Relaxed surfaces of PbYIO6 (P-31c)

Miller indices refer to the conventional cell with roughly a = 5.7 Å, c = 10.2 Å. A slab's termination, or an adsorbate's site, needn't be the most stable one. Unless it was free, the lattice is the bulk crystal's, which may come from another functional.

A (0001) slab (8 I, 48 O, 8 Pb and 8 Y atoms), relaxed in r2SCAN with the first 28 atoms held:
72
Lattice="5.644 9.7756 0 -5.644 9.7756 0 0 0 25.3791" pbc="T T F"
O 0.845 1.95 9.988
O -1.556 3.181 9.988
O 0.711 4.644 9.988
O -1.977 6.838 9.988
O 3.667 6.838 9.988
O -4.378 8.069 9.988
O 1.266 8.069 9.988
O -2.111 9.532 9.988
O 3.533 9.532 9.988
O 0.845 11.726 9.988
O -1.556 12.957 9.988
O 0.711 14.42 9.988
Pb 0 0 11.44
Pb -2.822 4.888 11.44
Pb 2.822 4.888 11.44
Pb 0 9.776 11.44
O -0.711 5.131 12.891
O 1.556 6.595 12.891
O -0.845 7.826 12.891
O -3.533 10.019 12.891
O 2.111 10.019 12.891
O -1.266 11.482 12.891
O 4.378 11.482 12.891
O -3.667 12.713 12.891
O 1.977 12.713 12.891
O -0.711 14.907 12.891
O 1.556 16.37 12.891
O -0.845 17.601 12.891
Pb -5.602 9.826 6.806
Pb 0.044 9.826 6.805
O 1.498 3.043 7.811
O -0.703 4.576 7.839
O -3.673 6.966 7.803
O 1.97 6.964 7.804
O 1.499 12.819 7.812
O -0.702 14.351 7.839
O -0.86 1.809 7.896
O -1.213 8.175 7.868
O 4.429 8.173 7.867
O -3.565 9.615 7.871
O 2.081 9.616 7.869
O -0.858 11.585 7.896
Y 0.01 6.448 8.82
Y 0.01 16.223 8.819
I 0.015 3.255 8.895
I -2.836 8.149 8.944
I 2.808 8.149 8.943
I 0.016 13.031 8.895
Y -2.835 11.467 8.996
Y 2.808 11.466 8.997
Y 0.014 3.197 13.884
I 0.014 6.515 13.935
Y 0.014 12.972 13.882
I 0.014 16.29 13.935
I -2.838 11.408 13.984
I 2.807 11.408 13.984
Y -2.832 8.216 14.06
Y 2.812 8.216 14.059
O 0.743 5.049 15.009
O -1.608 6.489 15.012
O -2.12 10.088 15.04
O 3.524 10.088 15.04
O -1.962 12.854 14.983
O 3.681 12.855 14.983
O 0.742 14.823 15.009
O -1.609 16.265 15.011
O 0.851 7.7 15.075
O -4.32 11.622 15.068
O 1.324 11.62 15.067
O 0.852 17.473 15.076
Pb 2.78 4.836 16.074
Pb 2.778 14.613 16.074

A (0001) slab with H2O added as an adsorbate (2 H, 8 I, 49 O, 8 Pb and 8 Y atoms), relaxed in r2SCAN with the first 22 atoms held:
75
Lattice="5.644 9.7756 0 -5.644 9.7756 0 0 0 25.3791" pbc="T T F"
Pb -5.602 9.826 6.806
Pb 0.044 9.826 6.805
O 1.498 3.043 7.811
O -0.703 4.576 7.839
O -3.673 6.966 7.803
O 1.97 6.964 7.804
O 1.499 12.819 7.812
O -0.702 14.351 7.839
O -0.86 1.809 7.896
O -1.213 8.175 7.868
O 4.429 8.173 7.867
O -3.565 9.615 7.871
O 2.081 9.616 7.869
O -0.858 11.585 7.896
Y 0.01 6.448 8.82
Y 0.01 16.223 8.819
I 0.015 3.255 8.895
I -2.836 8.149 8.944
I 2.808 8.149 8.943
I 0.016 13.031 8.895
Y -2.835 11.467 8.996
Y 2.808 11.466 8.997
O -1.906 6.839 9.936
O 3.728 6.854 9.939
O 0.775 1.946 10.018
O -1.546 3.245 9.984
O 0.752 4.653 9.958
O 1.284 7.934 10.024
O -4.372 7.985 9.994
O -2.166 9.514 10.006
O 3.444 9.528 10.011
O -1.514 13.019 10.018
O 0.801 14.4 9.974
O 0.772 11.743 10.062
Pb -2.715 5.033 11.334
Pb 2.675 5.172 11.418
Pb 0.124 9.436 11.593
Pb 0.004 19.347 11.556
O 2.23 12.455 12.266
O -0.64 15.154 12.393
O -1.323 11.204 12.523
O -3.615 12.573 12.495
O -0.55 5.215 12.733
Y 0.068 12.986 12.749
O 1.517 16.743 12.793
O 4.461 11.211 12.93
O 1.581 6.81 13.014
O 2.123 9.807 12.972
O -0.908 7.864 13.137
O -3.747 9.975 13.061
O -0.913 17.76 13.234
Y 0.06 3.188 13.536
I -2.742 11.437 13.735
I 2.758 11.41 13.757
I 0.013 16.225 13.794
I 0.029 6.478 14.028
Y -2.864 8.213 14.249
O -1.676 12.92 14.321
O 0.86 14.592 14.295
Y 2.826 8.216 14.511
O 1.144 11.915 14.483
O 3.641 12.958 14.556
O -1.554 15.907 14.838
O 0.774 4.928 14.869
O -1.648 6.316 14.992
O -2.095 10.213 14.951
O -4.055 12.061 14.96
O 3.247 10.35 15.182
O 0.882 17.081 15.249
O 0.783 7.566 15.31
Pb -2.795 14.123 15.847
Pb 2.529 14.409 15.814
H -0.519 17.741 16.208
O 4.256 8.345 16.473
H 4.371 9.306 16.502

A (0001) slab (8 I, 48 O, 8 Pb and 8 Y atoms), relaxed in r2SCAN with the first 22 atoms held:
72
Lattice="5.644 9.7756 0 -5.644 9.7756 0 0 0 25.3791" pbc="T T F"
Pb -5.602 9.826 6.806
Pb 0.044 9.826 6.805
O 1.498 3.043 7.811
O -0.703 4.576 7.839
O -3.673 6.966 7.803
O 1.97 6.964 7.804
O 1.499 12.819 7.812
O -0.702 14.351 7.839
O -0.86 1.809 7.896
O -1.213 8.175 7.868
O 4.429 8.173 7.867
O -3.565 9.615 7.871
O 2.081 9.616 7.869
O -0.858 11.585 7.896
Y 0.01 6.448 8.82
Y 0.01 16.223 8.819
I 0.015 3.255 8.895
I -2.836 8.149 8.944
I 2.808 8.149 8.943
I 0.016 13.031 8.895
Y -2.835 11.467 8.996
Y 2.808 11.466 8.997
O -1.91 6.849 9.94
O 3.736 6.849 9.939
O 0.783 1.958 10.042
O -1.536 3.239 9.995
O 0.776 4.644 9.961
O -4.363 7.963 10.013
O 1.28 7.97 10.009
O -2.18 9.523 10.011
O 3.468 9.522 10.01
O 0.783 11.735 10.041
O -1.54 13.017 9.991
O 0.772 14.423 9.958
Pb 2.814 5.07 11.348
Pb -2.861 5.084 11.356
Pb 0.03 9.518 11.561
Pb 0.033 19.28 11.556
O -3.464 12.559 12.491
O 2.157 12.565 12.51
O -0.653 5.267 12.633
O -0.644 15.016 12.664
O -1.219 11.197 12.826
O 4.414 11.201 12.781
O 1.502 6.852 12.893
O 1.504 16.61 12.909
O -3.664 9.93 13.025
O 1.965 9.945 13.044
Y 0.083 3.202 13.226
O -0.953 7.917 13.167
O -0.958 17.672 13.154
Y 0.082 12.967 13.315
I -2.801 11.404 13.849
I 2.863 11.411 13.845
I -0.018 6.475 13.945
I -0.021 16.248 13.962
Y -2.9 8.193 14.339
Y 2.746 8.197 14.332
O -1.762 3.099 14.587
O -1.798 12.868 14.622
O 0.768 4.881 14.656
O 0.764 14.668 14.71
O -4.262 12.006 14.841
O 1.434 12.023 14.892
O -1.639 6.274 14.978
O -1.647 16.054 14.989
O -2.263 10.191 15.126
O 3.422 10.191 15.104
O 0.813 7.471 15.271
O 0.797 17.271 15.269
Pb 2.688 14.226 15.906
Pb -2.991 14.252 15.904

A (0001) slab with H added as an adsorbate (1 H, 4 I, 24 O, 4 Pb and 4 Y atoms, net moment 1 μB), relaxed in RPBE with the first 25 atoms held:
37
Lattice="5.7225 0 0 0 9.9117 0 0 0 25.8522" pbc="T T F"
Pb 0.037 9.863 6.882
O 4.495 1.653 7.95
O 1.99 2.856 7.903
O 5.023 5.263 7.932
O 1.527 6.824 7.91
O 2.123 0.152 7.951
O 4.833 8.063 7.973
Y 0.011 3.378 8.927
I 0.019 6.608 9.016
I 2.845 1.653 9.067
Y 2.847 8.194 9.094
O 3.58 0.235 10.13
O 1.275 1.738 10.13
O 3.729 2.983 10.13
O 0.718 5.191 10.13
O 4.136 6.694 10.13
O 0.868 7.939 10.13
Pb 0 0 11.676
Pb 2.861 4.956 11.676
O 4.854 1.973 13.222
O 1.587 3.217 13.222
O 5.004 4.721 13.222
O 1.993 6.929 13.222
O 4.448 8.173 13.222
O 2.143 9.677 13.222
Y 2.829 1.635 14.343
I 0.012 3.307 14.295
Y 5.686 6.653 14.289
I 2.783 8.211 14.35
O 0.854 2.071 15.431
O 4.089 3.299 15.39
O 0.756 4.776 15.395
O 3.765 6.669 15.482
O 1.22 8.071 15.481
O 3.557 0.057 15.762
H 4.501 9.83 15.96
Pb 2.847 4.93 16.55

A (0001) slab with H added as an adsorbate (1 H, 4 I, 24 O, 4 Pb and 4 Y atoms, net moment 1 μB), relaxed in RPBE with the first 25 atoms held:
37
Lattice="5.7225 0 0 0 9.9117 0 0 0 25.8522" pbc="T T F"
Pb 0.037 9.863 6.882
O 4.495 1.653 7.95
O 1.99 2.856 7.903
O 5.023 5.263 7.932
O 1.527 6.824 7.91
O 2.123 0.152 7.951
O 4.833 8.063 7.973
Y 0.011 3.378 8.927
I 0.019 6.608 9.016
I 2.845 1.653 9.067
Y 2.847 8.194 9.094
O 3.58 0.235 10.13
O 1.275 1.738 10.13
O 3.729 2.983 10.13
O 0.718 5.191 10.13
O 4.136 6.694 10.13
O 0.868 7.939 10.13
Pb 0 0 11.676
Pb 2.861 4.956 11.676
O 4.854 1.973 13.222
O 1.587 3.217 13.222
O 5.004 4.721 13.222
O 1.993 6.929 13.222
O 4.448 8.173 13.222
O 2.143 9.677 13.222
Y 0.005 6.604 14.24
I 0.023 3.291 14.296
I 2.911 8.288 14.343
Y 2.856 1.604 14.394
O 0.871 2.053 15.432
O 4.109 3.288 15.409
O 0.764 4.759 15.392
O 3.808 6.698 15.46
O 3.569 9.705 15.491
O 1.061 7.834 15.81
H 0.703 8.649 16.201
Pb 2.866 4.98 16.526

A (0001) slab (4 I, 24 O, 4 Pb and 4 Y atoms), relaxed in RPBE with the first 25 atoms held:
36
Lattice="5.7225 0 0 0 9.9117 0 0 0 25.8522" pbc="T T F"
Pb 0.037 9.863 6.882
O 4.495 1.653 7.95
O 1.99 2.856 7.903
O 5.023 5.263 7.932
O 1.527 6.824 7.91
O 2.123 0.152 7.951
O 4.833 8.063 7.973
Y 0.011 3.378 8.927
I 0.019 6.608 9.016
I 2.845 1.653 9.067
Y 2.847 8.194 9.094
O 3.58 0.235 10.13
O 1.275 1.738 10.13
O 3.729 2.983 10.13
O 0.718 5.191 10.13
O 4.136 6.694 10.13
O 0.868 7.939 10.13
Pb 0 0 11.676
Pb 2.861 4.956 11.676
O 4.854 1.973 13.222
O 1.587 3.217 13.222
O 5.004 4.721 13.222
O 1.993 6.929 13.222
O 4.448 8.173 13.222
O 2.143 9.677 13.222
I 0.016 3.303 14.286
Y 0.014 6.673 14.259
I 2.843 8.26 14.336
Y 2.85 1.578 14.425
O 4.088 3.304 15.402
O 0.737 4.804 15.402
O 3.749 6.802 15.377
O 1.335 8.042 15.445
O 3.561 9.605 15.421
O 0.872 2.102 15.451
Pb 2.823 5.003 16.471

A (0001) slab (4 I, 24 O, 4 Pb and 4 Y atoms), relaxed in r2SCAN with the first 14 atoms held:
36
Lattice="5.644 0 0 0 9.7756 0 0 0 25.3791" pbc="T T F"
O 0.845 1.95 11.238
O 4.088 3.181 11.238
O 0.711 4.644 11.238
O 3.667 6.838 11.238
O 1.266 8.069 11.238
O 3.533 9.532 11.238
Pb 0 0 12.69
Pb 2.822 4.888 12.69
O 2.111 0.243 14.141
O 4.378 1.707 14.141
O 1.977 2.938 14.141
O 4.933 5.131 14.141
O 1.556 6.595 14.141
O 4.799 7.826 14.141
Pb 0.044 0.051 8.056
O 4.785 1.808 9.147
O 1.497 3.04 9.061
O 4.943 4.575 9.088
O 1.97 6.968 9.052
O 4.43 8.174 9.117
O 2.08 9.616 9.12
I 0.015 3.255 10.145
Y 0.01 6.448 10.068
Y 2.808 1.691 10.246
I 2.808 8.149 10.194
Y 0.014 3.197 15.133
I 2.807 1.633 15.234
I 0.014 6.514 15.185
Y 2.812 8.215 15.311
O 3.681 3.079 16.232
O 3.523 0.312 16.291
O 1.325 1.847 16.318
O 0.742 5.047 16.259
O 4.036 6.489 16.262
O 0.852 7.696 16.327
Pb 2.778 4.837 17.323

A (0001) slab (4 I, 24 O, 4 Pb and 4 Y atoms), relaxed in r2SCAN with the first 19 atoms held:
36
Lattice="5.644 0 0 0 9.7756 0 0 0 25.3791" pbc="T T F"
Pb 0.044 0.051 6.806
O 1.497 3.04 7.811
O 4.943 4.575 7.838
O 1.97 6.968 7.802
O 4.785 1.808 7.897
O 4.43 8.174 7.867
O 2.08 9.616 7.87
Y 0.01 6.448 8.818
I 0.015 3.255 8.895
I 2.808 8.149 8.944
Y 2.808 1.691 8.996
O 0.845 1.95 9.988
O 4.088 3.181 9.988
O 0.711 4.644 9.988
O 3.667 6.838 9.988
O 1.266 8.069 9.988
O 3.533 9.532 9.988
Pb 0 0 11.44
Pb 2.822 4.888 11.44
O 2.016 2.843 12.629
O 4.331 1.585 12.832
O 5.008 5.228 12.789
O 1.608 6.698 12.939
O 1.987 0.195 12.999
O 4.818 7.918 13.133
Y 0.011 3.219 13.589
I 2.773 1.648 13.917
I 0.06 6.51 13.99
Y 2.83 8.22 14.227
O 3.705 3.145 14.747
O 0.776 4.945 14.881
O 1.313 2.066 14.971
O 3.44 0.413 15.098
O 4.073 6.392 15.052
O 0.918 7.559 15.249
Pb 2.754 4.716 16.031

A (0001) slab with CO added as an adsorbate (1 C, 8 I, 49 O, 8 Pb and 8 Y atoms), relaxed in r2SCAN with the first 38 atoms held:
74
Lattice="5.644 9.7756 0 -5.644 9.7756 0 0 0 25.3791" pbc="T T F"
Pb -5.6 9.826 6.806
Pb 0.044 9.826 6.806
O 1.497 3.04 7.811
O -0.701 4.575 7.838
O -3.674 6.968 7.802
O 1.97 6.968 7.802
O 1.497 12.816 7.811
O -0.701 14.351 7.838
O -0.859 1.808 7.897
O -1.214 8.174 7.867
O 4.43 8.174 7.867
O -3.564 9.616 7.87
O 2.08 9.616 7.87
O -0.859 11.584 7.897
Y 0.01 6.448 8.818
Y 0.01 16.224 8.818
I 0.015 3.255 8.895
I -2.836 8.149 8.944
I 2.808 8.149 8.944
I 0.015 13.031 8.895
Y -2.836 11.467 8.996
Y 2.808 11.467 8.996
O 0.845 1.95 9.988
O -1.556 3.181 9.988
O 0.711 4.644 9.988
O -1.977 6.838 9.988
O 3.667 6.838 9.988
O -4.378 8.069 9.988
O 1.266 8.069 9.988
O -2.111 9.532 9.988
O 3.533 9.532 9.988
O 0.845 11.726 9.988
O -1.556 12.957 9.988
O 0.711 14.42 9.988
Pb 0 0 11.44
Pb -2.822 4.888 11.44
Pb 2.822 4.888 11.44
Pb 0 9.776 11.44
O -0.481 4.871 12.474
O 2.04 12.579 12.453
O -3.755 12.612 12.634
O -0.568 15.207 12.624
O -1.381 11.428 12.727
O 2.005 9.912 12.845
O 4.304 11.282 12.848
O 1.773 6.514 12.977
O -4.023 6.969 12.999
O -0.8 17.859 13.196
O -3.748 10.057 13.275
Y 0.007 13.117 13.281
I -0.047 6.254 13.635
Y -0.067 3.052 13.75
I 2.669 11.393 13.823
I -2.847 11.575 13.934
I 0.082 16.385 13.959
O -0.641 8.797 14.069
Y 2.825 8.201 14.172
O -1.883 13.166 14.491
O -1.857 6.202 14.561
Y -2.88 8.415 14.648
O 1.109 11.788 14.701
O 3.538 12.889 14.697
O 0.776 14.731 14.699
O 0.586 5.019 14.881
O -1.577 16.179 14.972
O 3.278 10.198 15.069
O -4.189 12.186 15.133
C -0.272 8.452 15.28
O -2.201 10.545 15.263
O 0.935 7.967 15.404
O 0.843 17.291 15.397
Pb -2.908 14.449 15.943
Pb 2.666 14.599 15.936
O -1.117 8.388 16.205

A (0001) slab with CO added as an adsorbate (1 C, 8 I, 49 O, 8 Pb and 8 Y atoms), relaxed in r2SCAN with the first 38 atoms held:
74
Lattice="5.644 9.7756 0 -5.644 9.7756 0 0 0 25.3791" pbc="T T F"
Pb -5.6 9.826 6.806
Pb 0.044 9.826 6.806
O 1.497 3.04 7.811
O -0.701 4.575 7.838
O -3.674 6.968 7.802
O 1.97 6.968 7.802
O 1.497 12.816 7.811
O -0.701 14.351 7.838
O -0.859 1.808 7.897
O -1.214 8.174 7.867
O 4.43 8.174 7.867
O -3.564 9.616 7.87
O 2.08 9.616 7.87
O -0.859 11.584 7.897
Y 0.01 6.448 8.818
Y 0.01 16.224 8.818
I 0.015 3.255 8.895
I -2.836 8.149 8.944
I 2.808 8.149 8.944
I 0.015 13.031 8.895
Y -2.836 11.467 8.996
Y 2.808 11.467 8.996
O 0.845 1.95 9.988
O -1.556 3.181 9.988
O 0.711 4.644 9.988
O -1.977 6.838 9.988
O 3.667 6.838 9.988
O -4.378 8.069 9.988
O 1.266 8.069 9.988
O -2.111 9.532 9.988
O 3.533 9.532 9.988
O 0.845 11.726 9.988
O -1.556 12.957 9.988
O 0.711 14.42 9.988
Pb 0 0 11.44
Pb -2.822 4.888 11.44
Pb 2.822 4.888 11.44
Pb 0 9.776 11.44
O -3.607 12.616 12.617
O 1.982 12.588 12.583
O -0.601 5.259 12.748
O -1.312 11.335 12.849
O 4.329 11.393 12.773
O -0.637 14.991 12.775
O 1.588 16.485 12.918
O 1.634 6.733 12.98
O 2.009 9.948 13.032
O -3.667 9.97 12.993
O -0.828 7.935 13.126
O -0.85 17.69 13.163
Y 0.02 3.241 13.54
Y 0.005 12.985 13.589
I -2.879 11.416 13.917
I 2.785 11.441 13.877
I 0.062 6.526 13.98
I 0.051 16.273 13.981
Y -2.826 8.212 14.212
Y 2.842 8.231 14.339
O 3.699 12.973 14.662
O -1.941 12.905 14.754
O 0.764 4.949 14.867
O 0.794 14.711 14.853
O -1.588 6.385 15.015
O -4.348 11.856 14.951
O 1.34 11.852 14.961
O -2.237 10.178 15.11
O 3.514 10.262 15.08
O -1.562 16.116 15.054
O 0.914 17.315 15.248
O 0.873 7.566 15.275
Pb -2.914 14.466 16.022
Pb 2.761 14.489 16.006
C 3.099 8.544 17.054
O 3.216 8.883 18.12

A (0001) slab with CO added as an adsorbate (1 C, 8 I, 49 O, 8 Pb and 8 Y atoms), relaxed in r2SCAN with the first 38 atoms held:
74
Lattice="5.644 9.7756 0 -5.644 9.7756 0 0 0 25.3791" pbc="T T F"
Pb -5.6 9.826 6.806
Pb 0.044 9.826 6.806
O 1.497 3.04 7.811
O -0.701 4.575 7.838
O -3.674 6.968 7.802
O 1.97 6.968 7.802
O 1.497 12.816 7.811
O -0.701 14.351 7.838
O -0.859 1.808 7.897
O -1.214 8.174 7.867
O 4.43 8.174 7.867
O -3.564 9.616 7.87
O 2.08 9.616 7.87
O -0.859 11.584 7.897
Y 0.01 6.448 8.818
Y 0.01 16.224 8.818
I 0.015 3.255 8.895
I -2.836 8.149 8.944
I 2.808 8.149 8.944
I 0.015 13.031 8.895
Y -2.836 11.467 8.996
Y 2.808 11.467 8.996
O 0.845 1.95 9.988
O -1.556 3.181 9.988
O 0.711 4.644 9.988
O -1.977 6.838 9.988
O 3.667 6.838 9.988
O -4.378 8.069 9.988
O 1.266 8.069 9.988
O -2.111 9.532 9.988
O 3.533 9.532 9.988
O 0.845 11.726 9.988
O -1.556 12.957 9.988
O 0.711 14.42 9.988
Pb 0 0 11.44
Pb -2.822 4.888 11.44
Pb 2.822 4.888 11.44
Pb 0 9.776 11.44
O -1.38 11.407 12.63
O 2.194 12.559 12.602
O -0.66 14.916 12.624
O -1.14 7.824 12.744
O 1.461 16.492 12.729
O -0.467 5.128 12.934
O -3.63 12.788 12.896
O 1.533 6.952 13.016
O -3.722 10.095 12.955
O 2.144 9.902 13.053
O 4.522 11.375 13.098
O -0.975 17.6 13.083
Y 0.104 12.903 13.317
I -0.007 16.199 13.838
I -0.152 6.693 13.854
I -2.778 11.428 13.931
I 2.847 11.381 13.991
Y 0.105 3.222 14.123
Y -3.017 8.222 14.074
Y 2.9 8.139 14.41
O 0.761 14.631 14.699
O -1.66 12.765 14.766
O -2.029 6.391 14.882
O -2.018 10.05 14.885
O 1.255 11.766 14.851
O 3.649 12.904 14.929
O -1.51 15.952 14.974
O 0.797 17.269 15.113
O 3.415 10.155 15.248
O -4.121 11.687 15.161
O 0.697 5.042 15.437
O 1.719 6.952 15.979
Pb 2.647 14.61 16.054
C 1.576 5.696 16.158
Pb -1.297 14.187 16.477
O 2.253 5.045 17.013

A (0001) slab (8 I, 48 O, 8 Pb and 8 Y atoms), relaxed in r2SCAN with the first 38 atoms held:
72
Lattice="5.644 9.7756 0 -5.644 9.7756 0 0 0 25.3791" pbc="T T F"
Pb -5.6 9.826 6.806
Pb 0.044 9.826 6.806
O 1.497 3.04 7.811
O -0.701 4.575 7.838
O -3.674 6.968 7.802
O 1.97 6.968 7.802
O 1.497 12.816 7.811
O -0.701 14.351 7.838
O -0.859 1.808 7.897
O -1.214 8.174 7.867
O 4.43 8.174 7.867
O -3.564 9.616 7.87
O 2.08 9.616 7.87
O -0.859 11.584 7.897
Y 0.01 6.448 8.818
Y 0.01 16.224 8.818
I 0.015 3.255 8.895
I -2.836 8.149 8.944
I 2.808 8.149 8.944
I 0.015 13.031 8.895
Y -2.836 11.467 8.996
Y 2.808 11.467 8.996
O 0.845 1.95 9.988
O -1.556 3.181 9.988
O 0.711 4.644 9.988
O -1.977 6.838 9.988
O 3.667 6.838 9.988
O -4.378 8.069 9.988
O 1.266 8.069 9.988
O -2.111 9.532 9.988
O 3.533 9.532 9.988
O 0.845 11.726 9.988
O -1.556 12.957 9.988
O 0.711 14.42 9.988
Pb 0 0 11.44
Pb -2.822 4.888 11.44
Pb 2.822 4.888 11.44
Pb 0 9.776 11.44
O -3.627 12.618 12.624
O 2.009 12.615 12.625
O -0.631 5.237 12.783
O -1.314 11.361 12.835
O 4.328 11.365 12.82
O -0.631 15.003 12.79
O 1.614 6.702 12.936
O 1.613 16.471 12.939
O -3.654 9.969 12.995
O 1.991 9.967 12.994
O -0.818 7.926 13.136
O -0.819 17.693 13.133
Y 0.01 3.223 13.577
Y 0.008 12.994 13.595
I -2.874 11.424 13.915
I 2.774 11.423 13.909
I 0.066 6.513 13.987
I 0.065 16.283 13.991
Y -2.81 8.222 14.225
Y 2.837 8.221 14.223
O -1.947 12.924 14.747
O 3.705 12.923 14.737
O 0.777 4.945 14.874
O 0.781 14.72 14.884
O -1.564 6.397 15.05
O -4.34 11.839 14.963
O 1.315 11.835 14.968
O -2.208 10.191 15.1
O 3.449 10.191 15.089
O -1.566 16.168 15.051
O 0.928 7.555 15.249
O 0.925 17.332 15.249
Pb -2.894 14.499 16.028
Pb 2.762 14.494 16.024

A (0001) slab (8 I, 48 O, 8 Pb and 8 Y atoms), relaxed in r2SCAN+rVV10 with the first 38 atoms held:
72
Lattice="5.6392 0 0 0 9.7673 0 0 0 35.1538" pbc="T T F"
Pb 0 0 12.613
Pb 2.82 4.884 12.613
O 4.794 1.95 14.028
O 1.554 3.177 14.028
O 4.931 4.641 14.028
O 1.974 6.833 14.028
O 4.374 8.06 14.028
O 2.111 9.525 14.028
Y 2.82 1.628 15.095
I 0 3.256 15.095
Y 0 6.512 15.095
I 2.82 8.139 15.095
O 0.846 1.95 16.163
O 4.085 3.177 16.163
O 0.708 4.641 16.163
O 3.665 6.833 16.163
O 1.266 8.06 16.163
O 3.528 9.525 16.163
Pb 0 0 17.577
Pb 2.82 4.884 17.577
O 2.111 0.242 18.991
O 4.374 1.707 18.991
O 1.974 2.934 18.991
O 4.931 5.126 18.991
O 1.554 6.591 18.991
O 4.794 7.818 18.991
I 2.82 1.628 20.059
Y 0 3.256 20.059
I 0 6.512 20.059
Y 2.82 8.139 20.059
O 3.528 0.242 21.126
O 1.266 1.707 21.126
O 3.665 2.934 21.126
O 0.708 5.126 21.126
O 4.085 6.591 21.126
O 0.846 7.818 21.126
Pb 0 0 22.54
Pb 2.82 4.884 22.54
Pb 0.076 9.592 8.074
O 1.906 2.666 8.842
O 5.021 5.303 8.978
O 4.393 1.496 9.054
O 1.508 6.969 9.116
O 2.043 0.057 9.233
O 4.751 8.038 9.356
Y 5.632 3.334 9.859
I 2.761 1.625 10.108
I 0.048 6.533 10.166
Y 2.807 8.103 10.527
O 3.65 3.036 10.958
O 0.836 5.077 11.073
O 1.216 1.827 11.159
O 4.131 6.46 11.249
O 3.449 0.35 11.323
O 0.802 7.714 11.464
O 2.018 6.937 23.69
O 5.01 4.533 23.831
O 4.328 8.191 23.905
O 1.604 3.057 23.995
O 1.984 9.574 24.081
O 4.809 1.848 24.196
Y 0.013 6.548 24.627
I 0.059 3.259 25.045
I 2.772 8.118 24.988
Y 2.827 1.549 25.295
O 3.707 6.613 25.797
O 0.776 4.826 25.921
O 1.311 7.682 26.038
O 4.066 3.388 26.1
O 3.437 9.348 26.176
O 0.914 2.217 26.312
Pb 2.743 5.059 27.08

A (0001) slab (12 I, 72 O, 12 Pb and 12 Y atoms), relaxed in r2SCAN+rVV10 with the first 38 atoms held:
108
Lattice="5.6392 0 0 0 9.7673 0 0 0 45.0806" pbc="T T F"
Pb 0 0 17.577
Pb 2.82 4.884 17.577
O 2.111 0.242 18.991
O 4.374 1.707 18.991
O 1.974 2.934 18.991
O 4.931 5.126 18.991
O 1.554 6.591 18.991
O 4.794 7.818 18.991
I 2.82 1.628 20.059
Y 0 3.256 20.059
I 0 6.512 20.059
Y 2.82 8.139 20.059
O 3.528 0.242 21.126
O 1.266 1.707 21.126
O 3.665 2.934 21.126
O 0.708 5.126 21.126
O 4.085 6.591 21.126
O 0.846 7.818 21.126
Pb 0 0 22.54
Pb 2.82 4.884 22.54
O 4.794 1.95 23.954
O 1.554 3.177 23.954
O 4.931 4.641 23.954
O 1.974 6.833 23.954
O 4.374 8.06 23.954
O 2.111 9.525 23.954
Y 2.82 1.628 25.022
I 0 3.256 25.022
Y 0 6.512 25.022
I 2.82 8.139 25.022
O 0.846 1.95 26.09
O 4.085 3.177 26.09
O 0.708 4.641 26.09
O 3.665 6.833 26.09
O 1.266 8.06 26.09
O 3.528 9.525 26.09
Pb 0 0 27.504
Pb 2.82 4.884 27.504
Pb 0.235 8.868 8.542
O 2.146 2.208 8.909
O 5.077 5.091 9.138
O 4.553 1.008 9.311
O 1.372 6.937 9.699
Y 0.189 3.039 9.77
O 2.023 9.462 9.852
O 4.547 7.722 9.959
I 2.945 1.292 10.315
I 5.524 6.182 10.561
O 3.958 2.745 11.018
O 0.8 4.668 11.211
O 1.491 1.95 11.333
Y 2.692 7.795 11.425
O 3.928 5.882 11.52
O 3.522 0.19 11.734
O 0.509 7.137 12.085
Pb 2.808 4.066 12.597
Pb 0.063 0.395 12.886
O 2.37 7.01 13.716
O 5.015 4.407 13.858
O 4.555 8.396 14.135
O 1.408 2.598 14.158
O 4.579 1.805 14.351
Y 0.18 6.504 14.432
O 2.134 9.567 14.372
I 5.593 3.222 15.169
I 2.986 8.065 15.162
Y 2.738 1.531 15.655
O 0.85 4.691 15.874
O 3.965 6.664 15.906
O 1.417 7.608 16.046
O 4.028 3.348 16.217
O 0.689 2.085 16.507
O 3.49 9.337 16.498
O 2.131 2.799 28.574
O 4.969 5.314 28.583
O 4.431 1.536 28.863
O 1.403 7.043 29.035
O 1.97 0.193 29.207
O 4.494 7.987 29.175
Y 0.082 3.353 29.426
I 2.866 1.662 29.911
I 5.473 6.586 29.919
Y 2.64 8.147 30.649
O 3.88 3.079 30.729
O 0.686 5.084 30.709
O 1.412 2.286 30.922
O 3.904 6.255 30.946
O 3.443 0.476 31.222
O 0.449 7.641 31.365
Pb 2.756 4.489 32.195
Pb 0.012 0.817 32.484
O 2.311 7.514 32.996
O 4.937 4.693 33.346
O 4.53 8.769 33.56
O 1.329 2.934 33.748
Y 0.128 6.856 33.656
O 2.02 0.215 33.87
O 4.501 2.139 34.063
I 2.935 8.469 34.52
I 5.514 3.592 34.765
O 3.912 6.929 35.122
O 0.797 5.189 35.229
Y 2.631 1.845 35.311
O 1.447 7.714 35.381
O 3.905 3.876 35.77
O 3.382 9.56 35.943
O 0.674 2.675 36.171
Pb 2.585 5.783 36.539
